Relaxed structures from a DFT study of a free-standing (101) film of 5 cation layers cut from non-polar orthorhombic (Pbcn) HfO2; indexed on a 4.9 × 5.7 × 5.2 Å cell, bare

They can include metastable forms, forms that only their symmetry keeps from distorting, and reference structures, such as a clean host or a free molecule. Many lattices were held, and may come from another functional. Learned potentials proposed many of the starting structures, and made any amorphous part.

A film (10 Hf and 20 O atoms), relaxed in r2SCAN+rVV10:
30
Lattice="5.7082 0 0 0 7.1478 0 0 0 22.2" pbc="T T F"
O 1.085 0.359 7.016
O 3.589 6.485 7.514
O 0.299 4.068 7.607
Hf 1.79 5.69 7.67
Hf 1.213 2.192 7.762
O 2.844 3.745 7.793
O 5.164 1.842 8.8
Hf 4.456 3.804 9.071
O 2.372 1.546 9.195
Hf 3.976 0.175 9.274
O 2.187 6.016 9.567
O 5.108 5.7 9.662
O 0.663 3.579 10.603
O 3.55 3.464 10.87
Hf 1.875 2.025 11.099
Hf 0.922 5.598 11.1
O 3.551 0.585 11.329
O 0.664 0.47 11.597
O 5.105 5.498 12.533
O 2.186 5.18 12.633
Hf 3.977 3.873 12.924
O 2.373 2.503 13.004
Hf 4.457 0.245 13.127
O 5.165 2.207 13.399
O 2.846 0.305 14.406
Hf 1.214 1.856 14.437
Hf 1.792 5.507 14.53
O 0.3 7.128 14.591
O 3.592 4.712 14.684
O 1.088 3.689 15.184

A film (10 Hf and 20 O atoms), relaxed in r2SCAN+rVV10:
30
Lattice="5.7082 0 0 0 7.1478 0 0 0 21.6" pbc="T T F"
O 2.471 7.144 6.982
O 5.602 6.974 7.118
O 0.478 3.545 7.258
Hf 0.966 1.547 7.456
Hf 1.358 5.422 7.595
O 3.157 4.448 7.696
Hf 3.861 7.143 8.558
O 5.105 1.657 8.721
O 2.435 1.777 8.781
Hf 4.459 3.622 8.987
O 5.183 5.572 9.177
O 2.103 6.124 9.313
O 0.675 3.558 10.274
O 3.563 0.572 10.766
Hf 1.951 2.015 10.767
O 3.551 3.49 10.753
Hf 0.87 5.563 10.803
O 0.682 0.457 11.317
O 5.005 5.575 12.14
O 2.088 5.11 12.325
Hf 4.518 0.41 12.483
O 2.459 2.286 12.744
O 5.143 2.357 12.86
Hf 3.915 4.021 12.95
O 3.332 6.752 13.918
Hf 1.037 2.533 14.098
Hf 1.577 5.82 14.107
O 5.7 4.299 14.325
O 0.651 0.522 14.368
O 2.583 4.022 14.618

A film (10 Hf and 20 O atoms), relaxed in r2SCAN+rVV10:
30
Lattice="5.7082 0 0 0 7.1478 0 0 0 21.6" pbc="T T F"
O 2.589 0.018 6.985
O 0.633 3.528 7.253
O 5.706 6.905 7.257
Hf 1.045 1.515 7.5
Hf 1.57 5.377 7.509
O 3.322 4.431 7.679
Hf 3.926 0.022 8.646
O 5.16 1.68 8.748
O 2.475 1.76 8.849
Hf 4.532 3.631 9.098
O 2.108 6.087 9.282
O 5.041 5.611 9.426
O 0.7 3.585 10.286
O 3.572 0.554 10.84
Hf 1.97 2.028 10.826
O 3.583 3.474 10.823
Hf 0.884 5.623 10.799
O 0.696 0.483 11.327
O 2.124 5.074 12.286
O 5.189 5.617 12.406
Hf 4.483 0.423 12.605
O 2.457 2.27 12.811
O 5.128 2.385 12.875
Hf 3.885 4.045 13.031
O 3.183 6.754 13.907
Hf 1.394 5.775 14.008
Hf 0.992 2.499 14.14
O 0.503 0.5 14.34
O 5.631 4.221 14.469
O 2.501 4.048 14.615
